Relaxed structures from a DFT study of the etch step (*N)SiF3 + CHF3(g) → *N(CHF2) + SiF4(g) (CHF3 breaking the last Si-N back bond; once the site has reacted with 2 HF) on β-Si3N4(0001) with 6.0 F and 6.0 NH per nm²

They can include metastable forms and reference structures, such as a clean host or a free molecule. Learned potentials proposed many of the starting structures, and made any amorphous part.

A slab (CF14H30N60Si45), relaxed in r2SCAN+rVV10 with the first 60 atoms held:
150
Lattice="13.1581 0 0 -6.5791 11.3953 0 0 0 25" pbc="T T F"
H 10.91 0.98 6
H 6.86 1.36 6
H 1.97 1.46 6
H 4.33 4.77 6
H 0.28 5.16 6
H 8.55 5.26 6
H -2.25 8.57 6
H 6.86 8.96 6
H 1.97 9.06 6
H 4.55 1.87 6.36
H -0.66 2.73 6.36
H 9.27 3 6.36
H -2.03 5.66 6.36
H 5.92 6.52 6.36
H 2.69 6.8 6.36
H 4.55 9.46 6.36
H -0.66 10.32 6.36
H -3.89 10.6 6.36
N 8.77 0 7.2
Si 10.49 0.21 7.2
Si 7.73 1.38 7.2
Si 1.52 2.21 7.2
N -0.2 2.39 7.2
N 4.61 2.43 7.2
N 8.75 2.78 7.2
N 2.19 3.8 7.2
Si 3.91 4.01 7.2
Si 1.15 5.18 7.2
Si 8.1 6.01 7.2
N -1.97 6.22 7.2
N 6.38 6.19 7.2
N 2.17 6.58 7.2
N 8.768 7.6 7.2
Si -2.67 7.81 7.2
Si 7.73 8.98 7.2
Si 1.52 9.8 7.2
N -0.2 9.99 7.2
N 4.61 10.02 7.2
N -4.41 10.38 7.2
N 4.39 0 8.65
N 10.98 1.02 8.65
N 1.97 1.37 8.65
N 6.78 1.41 8.65
Si 5.06 1.59 8.65
Si -1.15 2.42 8.65
Si 9.25 3.59 8.65
N -2.19 3.8 8.65
N 4.41 4.82 8.65
N 0.2 5.2 8.65
N 8.55 5.17 8.65
Si -1.52 5.39 8.65
Si 5.43 6.22 8.65
Si 2.67 7.38 8.65
N 4.39 7.6 8.65
N -2.17 8.62 8.65
N 1.97 8.97 8.65
N 6.78 9 8.65
Si 5.06 9.19 8.65
Si -1.15 10.02 8.65
Si -3.91 11.18 8.65
N 8.77 0.007 10.101
Si 10.486 0.203 10.092
Si 7.738 1.392 10.093
Si 1.501 2.207 10.097
N -0.225 2.396 10.104
N 4.634 2.422 10.106
N 8.757 2.799 10.108
Si 3.913 3.999 10.102
Si 1.161 5.177 10.104
Si 8.09 6.005 10.095
N -1.937 6.218 10.112
N 6.361 6.178 10.104
N 2.173 6.59 10.1
N -4.382 7.589 10.106
Si -2.664 7.798 10.094
Si 7.743 8.976 10.091
Si 1.512 9.815 10.088
N -0.214 9.982 10.104
N 4.624 10.017 10.103
N -4.387 10.369 10.098
N 2.198 3.794 10.153
N 10.951 1.023 11.536
N 2.015 1.336 11.454
N 6.793 1.375 11.538
N 8.572 5.195 11.54
N -2.204 8.624 11.537
N 2.004 9.007 11.527
N 6.801 8.981 11.538
Si 5.073 1.578 11.566
Si -1.167 2.411 11.57
Si 9.249 3.605 11.574
N 4.361 4.835 11.557
N 0.239 5.147 11.569
Si -1.486 5.387 11.581
Si 5.42 6.221 11.567
Si 2.67 7.415 11.552
Si 5.084 9.194 11.568
Si -1.148 9.994 11.574
Si -3.896 11.173 11.565
N -2.188 3.807 11.674
N 4.39 7.607 11.657
N -2.175 11.38 11.683
H 2.116 1.928 12.269
N 4.594 2.489 12.94
N 8.695 2.741 12.947
N 6.451 6.204 12.929
N -1.972 6.299 12.945
N 2.119 6.571 12.923
N -0.132 9.929 12.949
N 4.615 10.095 12.946
Si 10.458 0.224 12.982
Si 7.73 1.35 12.979
N -0.207 2.375 12.993
Si 3.965 4.056 13.03
Si 1.161 5.187 13.028
Si 8.132 6.029 12.978
Si -2.687 7.83 12.983
Si 7.734 8.955 12.986
Si 1.553 9.808 12.981
N -4.462 10.347 12.958
N -4.377 7.605 13.139
N 2.189 11.393 13.13
H 0.22 1.47 13.161
N 2.281 3.937 13.501
H 4.731 1.99 13.811
H -0.768 2.6 13.807
H 9.13 3.027 13.816
H -1.93 5.786 13.816
H 5.998 6.522 13.777
H 2.596 6.836 13.776
H 4.616 9.56 13.807
H -0.6 10.159 13.817
H -3.976 10.598 13.81
F 10.909 1.03 14.282
F 6.766 1.335 14.251
F 4.616 4.834 14.262
F 8.611 5.202 14.255
F 0.148 5.251 14.253
F -2.224 8.672 14.257
F 6.773 8.929 14.258
F 2.062 8.996 14.253
F 2.102 1.391 14.5
Si 2.02 2.936 14.845
F 4.413 7.403 15.32
F 0.697 3.135 15.659
F 3.207 3.124 15.873
F 2.663 6.293 15.976
C 3.899 6.674 16.337
H 4.525 5.805 16.536
F 3.8 7.467 17.4

A slab (CF14H30N60Si45), relaxed in r2SCAN+rVV10 with the first 60 atoms held:
150
Lattice="13.1581 0 0 -6.5791 11.3953 0 0 0 25" pbc="T T F"
H 10.91 0.98 6
H 6.86 1.36 6
H 1.97 1.46 6
H 4.33 4.77 6
H 0.28 5.16 6
H 8.55 5.26 6
H -2.25 8.57 6
H 6.86 8.96 6
H 1.97 9.06 6
H 4.55 1.87 6.36
H -0.66 2.73 6.36
H 9.27 3 6.36
H -2.03 5.66 6.36
H 5.92 6.52 6.36
H 2.69 6.8 6.36
H 4.55 9.46 6.36
H -0.66 10.32 6.36
H -3.89 10.6 6.36
N 8.77 0 7.2
Si 10.49 0.21 7.2
Si 7.73 1.38 7.2
Si 1.52 2.21 7.2
N -0.2 2.39 7.2
N 4.61 2.43 7.2
N 8.75 2.78 7.2
N 2.19 3.8 7.2
Si 3.91 4.01 7.2
Si 1.15 5.18 7.2
Si 8.1 6.01 7.2
N -1.97 6.22 7.2
N 6.38 6.19 7.2
N 2.17 6.58 7.2
N 8.768 7.6 7.2
Si -2.67 7.81 7.2
Si 7.73 8.98 7.2
Si 1.52 9.8 7.2
N -0.2 9.99 7.2
N 4.61 10.02 7.2
N -4.41 10.38 7.2
N 4.39 0 8.65
N 10.98 1.02 8.65
N 1.97 1.37 8.65
N 6.78 1.41 8.65
Si 5.06 1.59 8.65
Si -1.15 2.42 8.65
Si 9.25 3.59 8.65
N -2.19 3.8 8.65
N 4.41 4.82 8.65
N 0.2 5.2 8.65
N 8.55 5.17 8.65
Si -1.52 5.39 8.65
Si 5.43 6.22 8.65
Si 2.67 7.38 8.65
N 4.39 7.6 8.65
N -2.17 8.62 8.65
N 1.97 8.97 8.65
N 6.78 9 8.65
Si 5.06 9.19 8.65
Si -1.15 10.02 8.65
Si -3.91 11.18 8.65
N 8.769 0.006 10.099
Si 10.484 0.205 10.09
Si 7.737 1.391 10.093
Si 1.501 2.206 10.096
N -0.224 2.394 10.102
N 4.635 2.423 10.108
N 8.756 2.798 10.106
N 2.198 3.793 10.149
Si 3.912 3.999 10.101
Si 1.16 5.175 10.102
Si 8.093 6.006 10.093
N -1.936 6.22 10.11
N 6.362 6.18 10.107
N 2.173 6.59 10.103
N -4.38 7.59 10.103
Si -2.663 7.8 10.094
Si 7.744 8.975 10.09
Si 1.512 9.815 10.088
N -0.214 9.983 10.104
N 4.622 10.016 10.106
N -4.388 10.37 10.099
N 10.938 1.037 11.528
N 2.018 1.337 11.453
N 6.792 1.375 11.538
N 8.593 5.198 11.53
N -2.203 8.628 11.536
N 2.01 9.007 11.527
N 6.801 8.967 11.537
Si 5.073 1.585 11.572
Si -1.168 2.414 11.566
Si 9.252 3.602 11.57
N 4.349 4.842 11.554
N 0.234 5.135 11.561
Si -1.489 5.387 11.578
Si 5.422 6.216 11.573
Si 2.666 7.411 11.559
Si 5.086 9.194 11.571
Si -1.147 9.998 11.576
Si -3.895 11.173 11.567
N -2.187 3.807 11.672
N 4.389 7.604 11.677
N -2.175 11.385 11.689
H 2.123 1.932 12.265
N 4.605 2.506 12.946
N 8.693 2.744 12.945
N 6.466 6.167 12.926
N -1.966 6.302 12.943
N 2.093 6.566 12.925
N -0.127 9.929 12.95
N 4.635 10.12 12.94
Si 10.458 0.239 12.976
Si 7.729 1.353 12.978
N -0.209 2.369 12.988
Si 3.951 4.065 13.029
Si 1.147 5.168 13.022
Si 8.15 6.02 12.972
Si -2.682 7.832 12.982
Si 7.737 8.944 12.982
Si 1.558 9.813 12.978
N -4.465 10.34 12.955
N 8.77 0.001 13.124
H 0.229 1.467 13.145
N -4.372 7.6 13.133
N 2.268 3.92 13.489
H 4.745 2.012 13.82
H -0.768 2.582 13.806
H 9.115 3.04 13.817
H -1.922 5.79 13.815
H 6.017 6.26 13.826
H 2.483 6.869 13.809
H 4.787 9.679 13.838
H -0.594 10.164 13.817
H -3.99 10.597 13.811
F 6.766 1.332 14.25
F 4.564 4.894 14.248
F 8.628 5.195 14.247
F 2.077 8.992 14.243
F 10.909 1.036 14.279
F 0.139 5.235 14.251
F -2.223 8.674 14.255
F 6.767 8.922 14.25
F 2.081 1.365 14.467
H 4.444 7.607 14.511
Si 2.022 2.908 14.83
C 4.408 7.595 15.604
F 0.708 3.116 15.655
F 3.229 3.072 15.83
F 3.291 6.984 16.024
F 5.463 6.942 16.1
F 4.416 8.844 16.083

A slab (CF14H30N60Si45), relaxed in r2SCAN+rVV10 with the first 60 atoms held:
150
Lattice="13.1581 0 0 -6.5791 11.3953 0 0 0 25" pbc="T T F"
H 10.91 0.98 6
H 6.86 1.36 6
H 1.97 1.46 6
H 4.33 4.77 6
H 0.28 5.16 6
H 8.55 5.26 6
H -2.25 8.57 6
H 6.86 8.96 6
H 1.97 9.06 6
H 4.55 1.87 6.36
H -0.66 2.73 6.36
H 9.27 3 6.36
H -2.03 5.66 6.36
H 5.92 6.52 6.36
H 2.69 6.8 6.36
H 4.55 9.46 6.36
H -0.66 10.32 6.36
H -3.89 10.6 6.36
N 8.77 0 7.2
Si 10.49 0.21 7.2
Si 7.73 1.38 7.2
Si 1.52 2.21 7.2
N -0.2 2.39 7.2
N 4.61 2.43 7.2
N 8.75 2.78 7.2
N 2.19 3.8 7.2
Si 3.91 4.01 7.2
Si 1.15 5.18 7.2
Si 8.1 6.01 7.2
N -1.97 6.22 7.2
N 6.38 6.19 7.2
N 2.17 6.58 7.2
N 8.768 7.6 7.2
Si -2.67 7.81 7.2
Si 7.73 8.98 7.2
Si 1.52 9.8 7.2
N -0.2 9.99 7.2
N 4.61 10.02 7.2
N -4.41 10.38 7.2
N 4.39 0 8.65
N 10.98 1.02 8.65
N 1.97 1.37 8.65
N 6.78 1.41 8.65
Si 5.06 1.59 8.65
Si -1.15 2.42 8.65
Si 9.25 3.59 8.65
N -2.19 3.8 8.65
N 4.41 4.82 8.65
N 0.2 5.2 8.65
N 8.55 5.17 8.65
Si -1.52 5.39 8.65
Si 5.43 6.22 8.65
Si 2.67 7.38 8.65
N 4.39 7.6 8.65
N -2.17 8.62 8.65
N 1.97 8.97 8.65
N 6.78 9 8.65
Si 5.06 9.19 8.65
Si -1.15 10.02 8.65
Si -3.91 11.18 8.65
N 8.77 0.007 10.1
Si 10.486 0.203 10.092
Si 7.738 1.392 10.093
Si 1.501 2.207 10.097
N -0.225 2.396 10.104
N 4.634 2.422 10.106
N 8.757 2.799 10.107
Si 3.913 3.999 10.102
Si 1.161 5.177 10.104
Si 8.09 6.005 10.095
N -1.937 6.217 10.112
N 6.361 6.178 10.104
N 2.173 6.59 10.1
N -4.382 7.589 10.105
Si -2.664 7.798 10.095
Si 7.743 8.976 10.091
Si 1.512 9.816 10.088
N -0.214 9.983 10.104
N 4.624 10.017 10.103
N -4.387 10.369 10.098
N 2.198 3.794 10.152
N 10.951 1.022 11.537
N 2.016 1.337 11.454
N 6.793 1.375 11.538
N 8.573 5.195 11.539
N -2.205 8.625 11.537
N 2.004 9.007 11.527
N 6.801 8.981 11.538
Si 5.073 1.579 11.567
Si -1.167 2.411 11.57
Si 9.249 3.605 11.574
N 4.361 4.836 11.557
N 0.24 5.147 11.569
Si -1.486 5.387 11.581
Si 5.42 6.22 11.568
Si 2.67 7.415 11.551
Si 5.084 9.194 11.567
Si -1.149 9.994 11.574
Si -3.896 11.173 11.566
N -2.188 3.806 11.674
N 4.39 7.606 11.657
N -2.176 11.38 11.684
H 2.118 1.93 12.268
N 4.595 2.49 12.94
N 8.695 2.741 12.947
N 6.451 6.201 12.93
N -1.971 6.299 12.945
N 2.12 6.572 12.922
N -0.132 9.929 12.949
N 4.614 10.093 12.947
Si 10.459 0.223 12.982
Si 7.73 1.35 12.979
N -0.206 2.374 12.992
Si 3.965 4.056 13.03
Si 1.161 5.188 13.028
Si 8.133 6.029 12.977
Si -2.686 7.83 12.983
Si 7.734 8.954 12.986
Si 1.554 9.808 12.981
N -4.464 10.347 12.959
N -4.376 7.605 13.139
N 2.189 11.392 13.13
H 0.224 1.469 13.157
N 2.281 3.937 13.502
H 4.73 1.991 13.812
H -0.766 2.596 13.807
H 9.131 3.026 13.815
H -1.927 5.787 13.817
H 5.998 6.516 13.779
H 2.596 6.838 13.775
H 4.613 9.556 13.807
H -0.6 10.16 13.816
H -3.975 10.595 13.81
F 10.91 1.03 14.281
F 6.766 1.335 14.251
F 4.613 4.837 14.263
F 8.616 5.2 14.252
F 0.149 5.252 14.254
F -2.224 8.672 14.257
F 6.771 8.924 14.257
F 2.062 8.996 14.253
F 2.109 1.392 14.501
Si 2.018 2.937 14.846
F 4.394 7.398 15.331
F 0.692 3.131 15.655
F 3.2 3.13 15.878
F 2.629 6.291 15.952
C 3.856 6.676 16.339
H 4.476 5.808 16.558
F 3.732 7.476 17.394

A slab (CF14H30N60Si45), relaxed in r2SCAN+rVV10 with the first 60 atoms held:
150
Lattice="13.1581 0 0 -6.5791 11.3953 0 0 0 25" pbc="T T F"
H 10.91 0.98 6
H 6.86 1.36 6
H 1.97 1.46 6
H 4.33 4.77 6
H 0.28 5.16 6
H 8.55 5.26 6
H -2.25 8.57 6
H 6.86 8.96 6
H 1.97 9.06 6
H 4.55 1.87 6.36
H -0.66 2.73 6.36
H 9.27 3 6.36
H -2.03 5.66 6.36
H 5.92 6.52 6.36
H 2.69 6.8 6.36
H 4.55 9.46 6.36
H -0.66 10.32 6.36
H -3.89 10.6 6.36
N 8.77 0 7.2
Si 10.49 0.21 7.2
Si 7.73 1.38 7.2
Si 1.52 2.21 7.2
N -0.2 2.39 7.2
N 4.61 2.43 7.2
N 8.75 2.78 7.2
N 2.19 3.8 7.2
Si 3.91 4.01 7.2
Si 1.15 5.18 7.2
Si 8.1 6.01 7.2
N -1.97 6.22 7.2
N 6.38 6.19 7.2
N 2.17 6.58 7.2
N 8.768 7.6 7.2
Si -2.67 7.81 7.2
Si 7.73 8.98 7.2
Si 1.52 9.8 7.2
N -0.2 9.99 7.2
N 4.61 10.02 7.2
N -4.41 10.38 7.2
N 4.39 0 8.65
N 10.98 1.02 8.65
N 1.97 1.37 8.65
N 6.78 1.41 8.65
Si 5.06 1.59 8.65
Si -1.15 2.42 8.65
Si 9.25 3.59 8.65
N -2.19 3.8 8.65
N 4.41 4.82 8.65
N 0.2 5.2 8.65
N 8.55 5.17 8.65
Si -1.52 5.39 8.65
Si 5.43 6.22 8.65
Si 2.67 7.38 8.65
N 4.39 7.6 8.65
N -2.17 8.62 8.65
N 1.97 8.97 8.65
N 6.78 9 8.65
Si 5.06 9.19 8.65
Si -1.15 10.02 8.65
Si -3.91 11.18 8.65
N 8.77 0.007 10.102
Si 10.487 0.203 10.092
Si 7.738 1.392 10.093
Si 1.501 2.207 10.097
N -0.225 2.396 10.104
N 4.634 2.422 10.106
N 8.757 2.799 10.107
Si 3.913 3.999 10.102
Si 1.161 5.177 10.104
Si 8.09 6.005 10.094
N -1.937 6.217 10.112
N 6.361 6.179 10.104
N 2.173 6.59 10.1
N -4.382 7.589 10.106
Si -2.664 7.798 10.094
Si 7.743 8.976 10.091
Si 1.512 9.816 10.088
N -0.214 9.983 10.104
N 4.624 10.017 10.102
N -4.387 10.369 10.098
N 2.198 3.794 10.152
N 10.952 1.022 11.537
N 2.016 1.337 11.454
N 6.792 1.375 11.538
N 8.572 5.196 11.539
N -2.205 8.625 11.537
N 2.004 9.007 11.527
N 6.801 8.981 11.538
Si 5.073 1.579 11.566
Si -1.167 2.411 11.57
Si 9.249 3.605 11.574
N 4.361 4.835 11.556
N 0.239 5.148 11.569
Si -1.486 5.387 11.581
Si 5.421 6.22 11.568
Si 2.67 7.415 11.551
Si 5.084 9.194 11.568
Si -1.148 9.994 11.574
Si -3.896 11.173 11.566
N -2.188 3.806 11.674
N 4.39 7.606 11.659
N -2.176 11.38 11.685
H 2.118 1.93 12.268
N 4.594 2.491 12.94
N 8.695 2.741 12.947
N 6.452 6.2 12.931
N -1.972 6.3 12.944
N 2.119 6.572 12.922
N -0.131 9.928 12.95
N 4.613 10.094 12.947
Si 10.458 0.224 12.982
Si 7.729 1.35 12.979
N -0.206 2.374 12.993
Si 3.963 4.057 13.029
Si 1.16 5.189 13.028
Si 8.134 6.029 12.977
Si -2.687 7.831 12.983
Si 7.733 8.954 12.987
Si 1.554 9.808 12.981
N -4.465 10.348 12.96
N -4.377 7.606 13.139
N 2.188 11.393 13.13
H 0.223 1.469 13.158
N 2.28 3.937 13.501
H 4.723 1.989 13.811
H -0.767 2.596 13.807
H 9.131 3.026 13.815
H -1.935 5.785 13.815
H 6 6.515 13.781
H 2.594 6.838 13.777
H 4.601 9.553 13.804
H -0.6 10.158 13.817
H -3.978 10.598 13.811
F 8.623 5.2 14.249
F 10.908 1.031 14.281
F 6.765 1.335 14.251
F 4.61 4.839 14.261
F 0.147 5.251 14.253
F -2.225 8.672 14.256
F 6.771 8.924 14.258
F 2.065 8.996 14.252
F 2.112 1.396 14.506
Si 2.017 2.941 14.847
F 4.356 7.358 15.437
F 0.692 3.134 15.657
F 3.199 3.139 15.88
F 2.557 6.252 15.954
C 3.789 6.58 16.384
H 4.384 5.683 16.55
F 3.665 7.304 17.493

A slab (CF10H30N60Si44), relaxed in r2SCAN+rVV10 with the first 60 atoms held:
145
Lattice="13.1581 0 0 -6.5791 11.3953 0 0 0 25" pbc="T T F"
H 10.91 0.98 6
H 6.86 1.36 6
H 1.97 1.46 6
H 4.33 4.77 6
H 0.28 5.16 6
H 8.55 5.26 6
H -2.25 8.57 6
H 6.86 8.96 6
H 1.97 9.06 6
H 4.55 1.87 6.36
H -0.66 2.73 6.36
H 9.27 3 6.36
H -2.03 5.66 6.36
H 5.92 6.52 6.36
H 2.69 6.8 6.36
H 4.55 9.46 6.36
H -0.66 10.32 6.36
H -3.89 10.6 6.36
N 8.77 0 7.2
Si 10.49 0.21 7.2
Si 7.73 1.38 7.2
Si 1.52 2.21 7.2
N -0.2 2.39 7.2
N 4.61 2.43 7.2
N 8.75 2.78 7.2
N 2.19 3.8 7.2
Si 3.91 4.01 7.2
Si 1.15 5.18 7.2
Si 8.1 6.01 7.2
N -1.97 6.22 7.2
N 6.38 6.19 7.2
N 2.17 6.58 7.2
N 8.768 7.6 7.2
Si -2.67 7.81 7.2
Si 7.73 8.98 7.2
Si 1.52 9.8 7.2
N -0.2 9.99 7.2
N 4.61 10.02 7.2
N -4.41 10.38 7.2
N 4.39 0 8.65
N 10.98 1.02 8.65
N 1.97 1.37 8.65
N 6.78 1.41 8.65
Si 5.06 1.59 8.65
Si -1.15 2.42 8.65
Si 9.25 3.59 8.65
N -2.19 3.8 8.65
N 4.41 4.82 8.65
N 0.2 5.2 8.65
N 8.55 5.17 8.65
Si -1.52 5.39 8.65
Si 5.43 6.22 8.65
Si 2.67 7.38 8.65
N 4.39 7.6 8.65
N -2.17 8.62 8.65
N 1.97 8.97 8.65
N 6.78 9 8.65
Si 5.06 9.19 8.65
Si -1.15 10.02 8.65
Si -3.91 11.18 8.65
N 8.771 0.002 10.1
Si 10.486 0.201 10.09
Si 7.74 1.388 10.091
Si 1.502 2.209 10.097
N -0.224 2.397 10.101
N 4.638 2.421 10.106
N 8.754 2.798 10.106
Si 3.916 3.997 10.105
Si 1.161 5.178 10.103
Si 8.091 6.008 10.093
N -1.939 6.22 10.11
N 6.361 6.182 10.105
N 2.174 6.589 10.101
N -4.382 7.592 10.106
Si -2.664 7.8 10.095
Si 7.743 8.978 10.092
Si 1.511 9.812 10.09
N -0.215 9.983 10.105
N 4.623 10.014 10.104
N -4.388 10.372 10.101
N 2.199 3.796 10.154
N 10.947 1.026 11.532
N 2.017 1.343 11.456
N 6.797 1.367 11.535
N 8.577 5.201 11.537
N -2.202 8.628 11.538
N 2 8.998 11.53
N 6.802 8.982 11.541
Si 5.082 1.582 11.568
Si -1.174 2.417 11.561
Si 9.243 3.606 11.571
N 4.368 4.829 11.561
N 0.234 5.152 11.564
Si -1.49 5.388 11.578
Si 5.422 6.217 11.57
Si 2.665 7.406 11.558
Si 5.083 9.191 11.569
Si -1.147 9.998 11.576
Si -3.897 11.18 11.568
N -2.197 3.81 11.665
N 4.387 7.602 11.668
N -2.176 11.385 11.692
H 2.153 1.935 12.267
N 4.627 2.494 12.945
N 8.689 2.744 12.945
N 6.46 6.2 12.927
N -1.965 6.302 12.947
N 2.115 6.54 12.926
N 4.618 10.1 12.943
Si 10.461 0.229 12.977
Si 7.728 1.349 12.98
N -0.223 2.429 12.977
Si 3.99 4.052 13.043
Si 1.152 5.151 13.023
Si 8.14 6.034 12.975
Si -2.681 7.833 12.984
Si 7.735 8.96 12.989
Si 1.558 9.808 12.981
N -0.128 9.93 12.952
N -4.469 10.362 12.969
N -4.372 7.613 13.139
N 2.193 11.392 13.128
H 0.323 1.594 13.151
N 2.296 3.918 13.493
H 4.586 1.938 13.791
H -0.797 2.606 13.792
H 9.1 3.05 13.818
H -1.944 5.78 13.814
H 6.002 6.444 13.795
H 2.641 6.759 13.766
H 4.641 9.577 13.81
H -0.592 10.184 13.815
H -3.952 10.585 13.812
F 8.627 5.207 14.249
F 2.073 8.989 14.247
F 10.916 1.034 14.278
F 6.774 1.323 14.256
F 4.598 4.893 14.252
F 0.154 5.181 14.269
F -2.221 8.676 14.258
F 6.771 8.928 14.26
F 2.185 1.75 14.358
C 2.031 3.118 14.619
H 1.037 3.25 15.031
F 2.945 3.334 15.621

A slab (CF10H30N60Si44), relaxed in r2SCAN+rVV10 with the first 60 atoms held:
145
Lattice="13.1581 0 0 -6.5791 11.3953 0 0 0 25" pbc="T T F"
H 10.91 0.98 6
H 6.86 1.36 6
H 1.97 1.46 6
H 4.33 4.77 6
H 0.28 5.16 6
H 8.55 5.26 6
H -2.25 8.57 6
H 6.86 8.96 6
H 1.97 9.06 6
H 4.55 1.87 6.36
H -0.66 2.73 6.36
H 9.27 3 6.36
H -2.03 5.66 6.36
H 5.92 6.52 6.36
H 2.69 6.8 6.36
H 4.55 9.46 6.36
H -0.66 10.32 6.36
H -3.89 10.6 6.36
N 8.77 0 7.2
Si 10.49 0.21 7.2
Si 7.73 1.38 7.2
Si 1.52 2.21 7.2
N -0.2 2.39 7.2
N 4.61 2.43 7.2
N 8.75 2.78 7.2
N 2.19 3.8 7.2
Si 3.91 4.01 7.2
Si 1.15 5.18 7.2
Si 8.1 6.01 7.2
N -1.97 6.22 7.2
N 6.38 6.19 7.2
N 2.17 6.58 7.2
N 8.768 7.6 7.2
Si -2.67 7.81 7.2
Si 7.73 8.98 7.2
Si 1.52 9.8 7.2
N -0.2 9.99 7.2
N 4.61 10.02 7.2
N -4.41 10.38 7.2
N 4.39 0 8.65
N 10.98 1.02 8.65
N 1.97 1.37 8.65
N 6.78 1.41 8.65
Si 5.06 1.59 8.65
Si -1.15 2.42 8.65
Si 9.25 3.59 8.65
N -2.19 3.8 8.65
N 4.41 4.82 8.65
N 0.2 5.2 8.65
N 8.55 5.17 8.65
Si -1.52 5.39 8.65
Si 5.43 6.22 8.65
Si 2.67 7.38 8.65
N 4.39 7.6 8.65
N -2.17 8.62 8.65
N 1.97 8.97 8.65
N 6.78 9 8.65
Si 5.06 9.19 8.65
Si -1.15 10.02 8.65
Si -3.91 11.18 8.65
N 8.772 0.002 10.103
Si 10.488 0.203 10.092
Si 7.74 1.388 10.091
Si 1.498 2.207 10.099
N -0.226 2.397 10.102
N 4.637 2.422 10.103
N 8.754 2.798 10.105
Si 3.914 3.997 10.103
Si 1.159 5.178 10.106
Si 8.091 6.006 10.093
N -1.939 6.22 10.109
N 6.361 6.183 10.105
N 2.176 6.587 10.099
N -4.382 7.591 10.106
Si -2.665 7.8 10.094
Si 7.743 8.978 10.092
Si 1.512 9.811 10.09
N -0.214 9.982 10.105
N 4.623 10.015 10.103
N -4.387 10.37 10.1
N 2.198 3.795 10.158
N 10.952 1.026 11.534
N 2.015 1.339 11.455
N 6.796 1.37 11.535
N 8.569 5.198 11.539
N -2.206 8.628 11.537
N 1.999 8.995 11.53
N 6.8 8.983 11.54
Si 5.079 1.579 11.56
Si -1.172 2.419 11.568
Si 9.243 3.606 11.571
N 4.37 4.832 11.56
N 0.235 5.153 11.567
Si -1.491 5.388 11.577
Si 5.423 6.222 11.569
Si 2.666 7.402 11.556
Si 5.082 9.193 11.568
Si -1.147 9.995 11.575
Si -3.898 11.178 11.567
N -2.198 3.811 11.663
N 4.388 7.604 11.667
N -2.176 11.383 11.69
H 2.117 1.922 12.277
N 4.611 2.492 12.932
N 8.69 2.742 12.945
N 6.451 6.192 12.934
N -1.983 6.299 12.94
N 2.132 6.522 12.918
N 4.615 10.1 12.943
Si 10.464 0.232 12.981
Si 7.728 1.348 12.979
N -0.213 2.457 12.973
Si 3.983 4.054 13.032
Si 1.144 5.145 13.038
Si 8.135 6.031 12.978
Si -2.69 7.833 12.981
Si 7.731 8.962 12.989
Si 1.559 9.807 12.98
N -0.127 9.929 12.951
N -4.468 10.361 12.969
N -4.381 7.612 13.139
N 2.193 11.392 13.131
H 0.327 1.633 13.2
N 2.299 3.925 13.537
H 4.573 1.922 13.768
H -0.72 2.739 13.801
H 9.129 3.026 13.812
H -1.944 5.785 13.811
H 5.999 6.471 13.795
H 2.639 6.759 13.762
H 4.637 9.576 13.809
H -0.592 10.177 13.815
H -3.949 10.58 13.811
F 2.073 8.983 14.245
F 10.919 1.038 14.277
F 6.767 1.325 14.252
F 4.603 4.819 14.293
F 8.62 5.207 14.253
F 0.127 5.268 14.25
F -2.227 8.675 14.255
F 6.765 8.928 14.259
F 2.188 1.734 14.372
C 2.213 3.109 14.689
H 3.074 3.215 15.357
F 1.1 3.303 15.424
